Relaxed structures: P63/mmc Sr(10-11) on I41/amd Mo2N(100)

2 cells of Sr(10-11) on 2 of Mo2N(100), with [1-210] along [010]; the film is strained by −0.5% and −1.2% in the plane and +0.5% along its normal. The learned potential PET-MAD placed the film on the substrate, for up to three pairs of terminations. DFT then relaxed up to 6 Å on each side of the interface, with the rest of the substrate held and the rest of the film rigid, and the same atoms of each slab alone.

The interface (48 Mo, 24 N and 16 Sr atoms), relaxed in r2SCAN+rVV10:
88
Lattice="4.2552 0 0 0 15.8266 0 0 0 38.4" pbc="T T F"
N 2.127 0.152 7.302
N 4.254 5.768 7.301
N 2.127 8.066 7.302
N 4.254 13.681 7.301
Mo 2.128 5.973 7.592
Mo 4.254 7.864 7.595
Mo 2.128 13.886 7.592
Mo 4.254 15.778 7.595
Mo 2.127 2.135 7.7
Mo 0.002 3.792 7.7
Mo 2.127 10.048 7.7
Mo 0.002 11.705 7.7
Mo 4.251 6.005 9.553
Mo 2.131 7.835 9.55
Mo 4.251 13.918 9.553
Mo 2.131 15.748 9.55
Mo 0.001 1.75 9.692
N 2.127 2.045 9.686
N 0 3.882 9.684
Mo 2.13 4.178 9.688
Mo 0.001 9.664 9.692
N 2.127 9.958 9.686
N 0 11.795 9.684
Mo 2.13 12.092 9.688
N 4.249 5.954 11.702
N 2.126 7.891 11.701
N 4.249 13.867 11.702
N 2.126 15.805 11.701
Mo 0.003 0.13 11.794
Mo 2.127 2.078 11.788
Mo 0.001 3.855 11.79
Mo 2.127 5.805 11.794
Mo 0.003 8.043 11.794
Mo 2.127 9.991 11.788
Mo 0.001 11.769 11.79
Mo 2.127 13.719 11.794
Mo 0 6.017 13.841
Mo 2.131 7.835 13.841
Mo 4.254 13.93 13.841
Mo 2.126 15.748 13.841
Mo 0.004 1.859 13.874
N 2.135 1.995 13.934
N 0.008 3.943 13.929
Mo 2.132 4.079 13.865
Mo 4.252 9.773 13.874
N 2.123 9.908 13.935
N 4.247 11.857 13.93
Mo 2.123 11.992 13.865
Mo 0.011 0.173 15.919
Mo 2.141 5.759 15.918
Mo 4.245 8.086 15.919
Mo 2.115 13.673 15.918
N 0.014 5.955 15.985
N 2.117 7.888 15.988
N 4.242 13.867 15.985
N 2.139 15.802 15.988
Mo 2.156 2.043 16.082
Mo 0.027 3.886 16.086
Mo 2.1 9.956 16.083
Mo 4.229 11.799 16.087
Mo 0.008 6.156 17.983
Mo 2.134 7.694 17.99
Mo 4.248 14.069 17.982
Mo 2.121 15.607 17.989
Mo 0.043 2.024 18.121
Mo 2.166 3.896 18.108
Mo 4.215 9.937 18.122
Mo 2.091 11.809 18.108
N 2.172 1.824 18.313
N 0.039 4.102 18.294
N 2.086 9.737 18.314
N 4.218 12.015 18.294
Sr 0.2 4.772 20.835
Sr 4.067 12.688 20.835
Sr 2.495 1.156 20.882
Sr 1.779 9.072 20.886
Sr 3.122 6.734 24.271
Sr 1.198 14.642 24.271
Sr 1.053 2.986 24.607
Sr 3.275 10.896 24.609
Sr 3.228 0.545 27.504
Sr 1.101 8.458 27.504
Sr 3.225 4.771 28.013
Sr 1.097 12.684 28.013
Sr 1.102 2.295 30.751
Sr 3.229 10.208 30.751
Sr 1.095 6.505 31.229
Sr 3.222 14.419 31.229

The slab of I41/amd Mo2N(100) alone (48 Mo and 24 N atoms), relaxed in r2SCAN+rVV10:
72
Lattice="4.2552 0 0 0 15.8266 0 0 0 25.6" pbc="T T F"
N 2.127 0.152 7.273
N 4.254 5.768 7.272
N 2.127 8.066 7.273
N 4.254 13.681 7.272
Mo 2.128 5.973 7.564
Mo 4.254 7.864 7.567
Mo 2.128 13.886 7.564
Mo 4.254 15.778 7.567
Mo 2.127 2.135 7.672
Mo 0.002 3.792 7.671
Mo 2.127 10.048 7.672
Mo 0.002 11.705 7.671
Mo 4.251 6.005 9.525
Mo 2.131 7.835 9.522
Mo 4.251 13.918 9.525
Mo 2.131 15.748 9.522
Mo 0.001 1.75 9.664
N 2.127 2.045 9.658
N 0 3.882 9.656
Mo 2.13 4.178 9.66
Mo 0.001 9.664 9.664
N 2.127 9.958 9.658
N 0 11.795 9.656
Mo 2.13 12.092 9.66
N 4.249 5.954 11.673
N 2.126 7.891 11.672
N 4.249 13.867 11.673
N 2.126 15.805 11.672
Mo 0.003 0.13 11.765
Mo 2.127 2.078 11.76
Mo 0.001 3.855 11.761
Mo 2.127 5.805 11.765
Mo 0.003 8.043 11.765
Mo 2.127 9.991 11.76
Mo 0.001 11.769 11.761
Mo 2.127 13.719 11.765
Mo 0 1.85 13.825
Mo 2.128 4.081 13.824
Mo 0 6.018 13.827
Mo 2.128 7.827 13.826
Mo 0 9.763 13.825
Mo 2.128 11.995 13.824
Mo 0 13.931 13.827
Mo 2.128 15.74 13.826
N 2.128 1.992 13.888
N 0 3.939 13.888
N 2.128 9.905 13.888
N 4.255 11.852 13.888
Mo 0 0.179 15.928
Mo 2.128 5.752 15.928
Mo 0 8.093 15.928
Mo 2.128 13.665 15.928
Mo 2.128 2.057 16.017
Mo 0 3.875 16.018
N 0 5.959 15.996
N 2.128 7.885 15.996
Mo 2.128 9.97 16.017
Mo 0 11.788 16.018
N 0 13.873 15.996
N 2.128 15.799 15.996
Mo 0 1.998 18.005
Mo 2.128 3.933 18.005
Mo 0 6.127 17.989
Mo 2.128 7.718 17.989
Mo 0 9.911 18.005
Mo 2.128 11.846 18.005
Mo 0 14.04 17.989
Mo 2.127 15.631 17.989
N 2.128 1.843 18.248
N 0 4.088 18.247
N 2.128 9.756 18.248
N 0 12.001 18.247

The strained slab of P63/mmc Sr(10-11) alone (16 Sr atoms), relaxed in r2SCAN+rVV10:
16
Lattice="4.2552 0 0 0 15.8266 0 0 0 24" pbc="T T F"
Sr 1.144 5.011 6.876
Sr 3.268 12.925 6.875
Sr 3.248 1.311 7.343
Sr 1.123 9.224 7.346
Sr 3.261 6.766 10.092
Sr 1.132 14.678 10.092
Sr 1.11 3.07 10.596
Sr 3.244 10.982 10.597
Sr 3.245 0.572 13.399
Sr 1.118 8.486 13.399
Sr 3.241 4.798 13.909
Sr 1.114 12.711 13.909
Sr 1.119 2.322 16.647
Sr 3.246 10.235 16.647
Sr 1.111 6.533 17.125
Sr 3.239 14.446 17.125
